Relaxed structures from a DFT study of SiIOC(CH3)(CHC(CH3)(O)) adsorbed on Co/Si-terminated CoSi2(110)

They can include metastable forms and reference structures, such as a clean host or a free molecule. Learned potentials proposed many of the starting structures, and made any amorphous part.

A slab (C5Co30H7IO2Si61), relaxed in rev-vdW-DF2 with the first 54 atoms held:
106
Lattice="11.3475 0 0 -3.7825 10.6985 0 0 0 25" pbc="T T F"
Co 0 0 6
Si 6.935 0.446 6
Si 9.456 1.337 6
Co 5.043 1.783 6
Si 0.63 2.229 6
Si 3.152 3.12 6
Co -1.261 3.566 6
Si 5.674 4.012 6
Si 8.195 4.904 6
Co 3.783 5.349 6
Si -0.63 5.795 6
Si 1.891 6.687 6
Co -2.522 7.132 6
Si 4.413 7.578 6
Si 6.935 8.47 6
Co 2.522 8.915 6
Si -1.891 9.361 6
Si 0.63 10.253 6
Si 1.261 0.446 7.891
Co 8.195 0.892 7.891
Si 3.783 1.337 7.891
Si 6.304 2.229 7.891
Co 1.891 2.675 7.891
Si 8.826 3.12 7.891
Si 0 4.012 7.891
Co 6.935 4.458 7.891
Si 2.522 4.904 7.891
Si 5.043 5.795 7.891
Co 0.63 6.241 7.891
Si 7.565 6.687 7.891
Si -1.261 7.578 7.891
Co 5.674 8.024 7.891
Si 1.261 8.47 7.891
Si 3.782 9.361 7.891
Co -0.63 9.807 7.891
Si 6.304 10.253 7.891
Co 0 0 9.783
Si 6.935 0.446 9.783
Si 9.456 1.337 9.783
Co 5.043 1.783 9.783
Si 0.63 2.229 9.783
Si 3.152 3.12 9.783
Co -1.261 3.566 9.783
Si 5.674 4.012 9.783
Si 8.195 4.904 9.783
Co 3.783 5.349 9.783
Si -0.63 5.795 9.783
Si 1.891 6.687 9.783
Co -2.522 7.132 9.783
Si 4.413 7.578 9.783
Si 6.935 8.47 9.783
Co 2.522 8.915 9.783
Si -1.891 9.361 9.783
Si 0.63 10.253 9.783
Co 8.156 0.865 11.63
Co 1.905 2.698 11.581
Co 6.958 4.444 11.641
Co 0.653 6.218 11.631
Si 7.559 6.653 11.644
Si -1.204 7.562 11.62
Si 1.217 0.499 11.747
Si 3.779 1.366 11.689
Si 6.288 2.248 11.662
Si 8.848 3.094 11.676
Si 0.002 3.991 11.684
Si 2.559 4.91 11.698
Si 5.061 5.781 11.669
Si 1.229 8.465 11.654
Si 3.738 9.353 11.714
Si 6.311 10.299 11.739
Co 5.686 8.046 11.755
Co -0.689 9.821 11.787
Co -2.424 7.065 13.404
Si 7.108 8.475 13.442
Si 9.282 1.324 13.534
Co 5.052 1.841 13.539
Si 3.151 3.138 13.541
Si 5.707 4.069 13.547
Si 8.292 4.839 13.511
Si -0.599 5.687 13.546
Si 4.349 7.585 13.531
Si 0.721 10.337 13.488
Si 6.944 0.565 13.6
Si 0.832 2.349 13.562
Co -1.199 3.424 13.581
Co 3.812 5.374 13.555
Si 1.873 6.669 13.552
Co 2.43 8.876 13.588
Si -1.995 9.363 13.59
Co -0.079 0.262 13.704
O 5.037 8.591 15.108
C 6.522 8.683 15.278
Si 3.604 9.578 15.277
O -1.941 9.662 15.282
C 6.97 10.1 15.543
C -3.018 10.529 15.581
H 10.072 0.014 16.146
H 6.577 6.663 16.056
H 2.086 1.426 16.189
C 6.921 7.672 16.333
H 8.018 7.655 16.424
C 1.188 0.903 16.546
H 0.386 1.634 16.715
H 6.49 7.946 17.31
H 1.439 0.422 17.509
I 3.467 10.27 17.647

A slab (C5Co30H7IO2Si61), relaxed in rev-vdW-DF2 with the first 54 atoms held:
106
Lattice="11.3475 0 0 -3.7825 10.6985 0 0 0 25" pbc="T T F"
Co 0 0 6
Si 6.935 0.446 6
Si 9.456 1.337 6
Co 5.043 1.783 6
Si 0.63 2.229 6
Si 3.152 3.12 6
Co -1.261 3.566 6
Si 5.674 4.012 6
Si 8.195 4.904 6
Co 3.783 5.349 6
Si -0.63 5.795 6
Si 1.891 6.687 6
Co -2.522 7.132 6
Si 4.413 7.578 6
Si 6.935 8.47 6
Co 2.522 8.915 6
Si -1.891 9.361 6
Si 0.63 10.253 6
Si 1.261 0.446 7.891
Co 8.195 0.892 7.891
Si 3.783 1.337 7.891
Si 6.304 2.229 7.891
Co 1.891 2.675 7.891
Si 8.826 3.12 7.891
Si 0 4.012 7.891
Co 6.935 4.458 7.891
Si 2.522 4.904 7.891
Si 5.043 5.795 7.891
Co 0.63 6.241 7.891
Si 7.565 6.687 7.891
Si -1.261 7.578 7.891
Co 5.674 8.024 7.891
Si 1.261 8.47 7.891
Si 3.782 9.361 7.891
Co -0.63 9.807 7.891
Si 6.304 10.253 7.891
Co 0 0 9.783
Si 6.935 0.446 9.783
Si 9.456 1.337 9.783
Co 5.043 1.783 9.783
Si 0.63 2.229 9.783
Si 3.152 3.12 9.783
Co -1.261 3.566 9.783
Si 5.674 4.012 9.783
Si 8.195 4.904 9.783
Co 3.783 5.349 9.783
Si -0.63 5.795 9.783
Si 1.891 6.687 9.783
Co -2.522 7.132 9.783
Si 4.413 7.578 9.783
Si 6.935 8.47 9.783
Co 2.522 8.915 9.783
Si -1.891 9.361 9.783
Si 0.63 10.253 9.783
Co 8.17 0.884 11.62
Co 1.903 2.684 11.577
Co 6.954 4.445 11.634
Co 0.639 6.226 11.642
Si 7.549 6.66 11.641
Si 1.233 0.485 11.743
Si 3.78 1.346 11.686
Si 6.292 2.24 11.662
Si 8.848 3.106 11.683
Si -0.001 3.997 11.684
Si 2.543 4.899 11.686
Si 5.063 5.769 11.654
Si -1.239 7.551 11.662
Co 5.703 8.064 11.746
Si 1.253 8.458 11.678
Si 3.769 9.38 11.668
Co -0.673 9.797 11.79
Si 6.327 10.318 11.774
Co 8.806 7.075 13.442
Si 4.331 7.471 13.411
Co 5.057 1.799 13.534
Si 3.154 3.1 13.531
Si 5.716 4.029 13.534
Si 8.244 4.828 13.549
Co 3.808 5.318 13.54
Si -0.665 5.726 13.525
Si 1.875 6.669 13.534
Si -2.04 9.338 13.546
Si 0.78 10.276 13.465
Si 6.971 0.549 13.589
Si 9.272 1.335 13.567
Si 0.819 2.378 13.555
Co -1.21 3.45 13.581
Si 6.96 8.527 13.617
Co 2.586 8.874 13.6
Co -0.056 0.294 13.715
O -1.76 9.685 15.205
Si 3.743 9.566 15.328
C 6.59 8.952 15.532
C -2.722 10.619 15.606
C 7.254 10.311 15.678
O 5.216 9.125 15.907
H 2.545 1.445 15.984
H 10.442 0.32 16.266
H 6.641 6.928 16.303
H 8.232 7.748 16.285
C 1.661 0.998 16.459
C 7.156 7.887 16.466
H 0.934 1.787 16.695
H 1.992 0.527 17.401
I 2.608 10.327 17.398
H 7.009 8.201 17.513

A slab (C5Co30H7IO2Si61), relaxed in rev-vdW-DF2 with the first 54 atoms held:
106
Lattice="11.3475 0 0 -3.7825 10.6985 0 0 0 25" pbc="T T F"
Co 0 0 6
Si 6.935 0.446 6
Si 9.456 1.337 6
Co 5.043 1.783 6
Si 0.63 2.229 6
Si 3.152 3.12 6
Co -1.261 3.566 6
Si 5.674 4.012 6
Si 8.195 4.904 6
Co 3.783 5.349 6
Si -0.63 5.795 6
Si 1.891 6.687 6
Co -2.522 7.132 6
Si 4.413 7.578 6
Si 6.935 8.47 6
Co 2.522 8.915 6
Si -1.891 9.361 6
Si 0.63 10.253 6
Si 1.261 0.446 7.891
Co 8.195 0.892 7.891
Si 3.783 1.337 7.891
Si 6.304 2.229 7.891
Co 1.891 2.675 7.891
Si 8.826 3.12 7.891
Si 0 4.012 7.891
Co 6.935 4.458 7.891
Si 2.522 4.904 7.891
Si 5.043 5.795 7.891
Co 0.63 6.241 7.891
Si 7.565 6.687 7.891
Si -1.261 7.578 7.891
Co 5.674 8.024 7.891
Si 1.261 8.47 7.891
Si 3.782 9.361 7.891
Co -0.63 9.807 7.891
Si 6.304 10.253 7.891
Co 0 0 9.783
Si 6.935 0.446 9.783
Si 9.456 1.337 9.783
Co 5.043 1.783 9.783
Si 0.63 2.229 9.783
Si 3.152 3.12 9.783
Co -1.261 3.566 9.783
Si 5.674 4.012 9.783
Si 8.195 4.904 9.783
Co 3.783 5.349 9.783
Si -0.63 5.795 9.783
Si 1.891 6.687 9.783
Co -2.522 7.132 9.783
Si 4.413 7.578 9.783
Si 6.935 8.47 9.783
Co 2.522 8.915 9.783
Si -1.891 9.361 9.783
Si 0.63 10.253 9.783
Si 1.127 8.42 11.415
Si 1.315 0.48 11.603
Co 6.904 4.456 11.596
Co 0.661 6.233 11.641
Co 8.207 0.886 11.745
Si 3.784 1.337 11.694
Si 6.303 2.209 11.693
Co 1.897 2.706 11.669
Si 8.799 3.138 11.69
Si -0.003 4.024 11.683
Si 2.564 4.922 11.708
Si 5.051 5.803 11.676
Si 7.554 6.678 11.724
Si -1.276 7.531 11.688
Si 3.726 9.368 11.673
Co -0.634 9.784 11.695
Si 6.346 10.252 11.732
Co 5.646 8.038 11.778
Co 2.029 8.796 13.291
Co 0.232 0.065 13.456
Si 6.831 0.213 13.544
Si 9.601 1.395 13.488
Si 3.194 3.205 13.528
Co -1.301 3.729 13.536
Co 5.019 1.813 13.551
Si 0.583 2.353 13.588
Si 5.732 3.982 13.551
Si 8.019 4.808 13.606
Co 3.878 5.458 13.629
Co -2.402 6.923 13.553
Si 4.119 7.811 13.569
Si 7.083 8.493 13.562
Si -1.851 9.175 13.615
Si -0.392 5.843 13.66
Si 1.907 6.555 13.678
Si 0.492 10.401 13.72
O 9.21 0.618 14.932
C 4.678 8.895 15.102
C 4.281 10.438 15.062
Si 5.201 5.77 15.315
C 6.154 8.46 15.326
O 6.118 7.062 15.761
H 4.12 8.482 15.966
H 7.037 10.242 16.211
C 7.382 0.122 16.376
H 7.095 1.186 16.365
C 6.921 9.174 16.43
H 7.917 8.722 16.545
H 2.69 10.22 16.53
H 4.284 10.651 17.224
I 5.178 4.428 17.394
H 6.38 9.063 17.384

A slab (C5Co30H7IO2Si61), relaxed in rev-vdW-DF2 with the first 54 atoms held:
106
Lattice="11.3475 0 0 -3.7825 10.6985 0 0 0 25" pbc="T T F"
Co 0 0 6
Si 6.935 0.446 6
Si 9.456 1.337 6
Co 5.043 1.783 6
Si 0.63 2.229 6
Si 3.152 3.12 6
Co -1.261 3.566 6
Si 5.674 4.012 6
Si 8.195 4.904 6
Co 3.783 5.349 6
Si -0.63 5.795 6
Si 1.891 6.687 6
Co -2.522 7.132 6
Si 4.413 7.578 6
Si 6.935 8.47 6
Co 2.522 8.915 6
Si -1.891 9.361 6
Si 0.63 10.253 6
Si 1.261 0.446 7.891
Co 8.195 0.892 7.891
Si 3.783 1.337 7.891
Si 6.304 2.229 7.891
Co 1.891 2.675 7.891
Si 8.826 3.12 7.891
Si 0 4.012 7.891
Co 6.935 4.458 7.891
Si 2.522 4.904 7.891
Si 5.043 5.795 7.891
Co 0.63 6.241 7.891
Si 7.565 6.687 7.891
Si -1.261 7.578 7.891
Co 5.674 8.024 7.891
Si 1.261 8.47 7.891
Si 3.782 9.361 7.891
Co -0.63 9.807 7.891
Si 6.304 10.253 7.891
Co 0 0 9.783
Si 6.935 0.446 9.783
Si 9.456 1.337 9.783
Co 5.043 1.783 9.783
Si 0.63 2.229 9.783
Si 3.152 3.12 9.783
Co -1.261 3.566 9.783
Si 5.674 4.012 9.783
Si 8.195 4.904 9.783
Co 3.783 5.349 9.783
Si -0.63 5.795 9.783
Si 1.891 6.687 9.783
Co -2.522 7.132 9.783
Si 4.413 7.578 9.783
Si 6.935 8.47 9.783
Co 2.522 8.915 9.783
Si -1.891 9.361 9.783
Si 0.63 10.253 9.783
Si 1.302 0.466 11.61
Co 1.901 2.678 11.61
Co 6.944 4.479 11.63
Co 0.628 6.231 11.631
Co -0.628 9.797 11.64
Co 8.183 0.899 11.724
Si 3.791 1.33 11.681
Si 6.293 2.263 11.683
Si 8.833 3.147 11.668
Si 0 4.013 11.679
Si 2.507 4.902 11.665
Si 5.051 5.784 11.689
Si 7.567 6.703 11.709
Si -1.262 7.57 11.68
Si 1.236 8.441 11.65
Si 6.327 10.249 11.707
Co 5.662 8.041 11.764
Si 3.739 9.349 11.751
Si 9.65 1.418 13.37
Co 0.156 0.12 13.469
Si 6.903 0.395 13.548
Co 5.031 1.782 13.535
Si 3.116 3.067 13.542
Si 8.156 4.841 13.549
Co 3.754 5.259 13.499
Si 4.292 7.485 13.506
Si 0.694 2.341 13.594
Co -1.235 3.621 13.55
Si 5.714 4.007 13.571
Si -0.589 5.838 13.569
Si 1.858 6.634 13.583
Co -2.508 7.135 13.593
Si 6.999 8.607 13.616
Co 2.391 8.886 13.626
Si -1.875 9.332 13.557
Si 0.59 10.271 13.553
O 7.85 0.032 14.932
C 4.63 8.287 15.235
C 3.576 9.403 15.221
C 6.135 8.503 15.437
Si 7.991 6.571 15.483
H 4.298 7.545 15.981
H 6.16 10.606 16.001
O 6.61 7.27 16.071
C 6.527 9.64 16.37
H 1.948 10.223 16.409
C 2.717 9.441 16.477
H 7.623 9.689 16.473
H 2.223 8.476 16.656
H 3.367 9.667 17.344
I 8.79 5.198 17.368
H 6.099 9.459 17.371
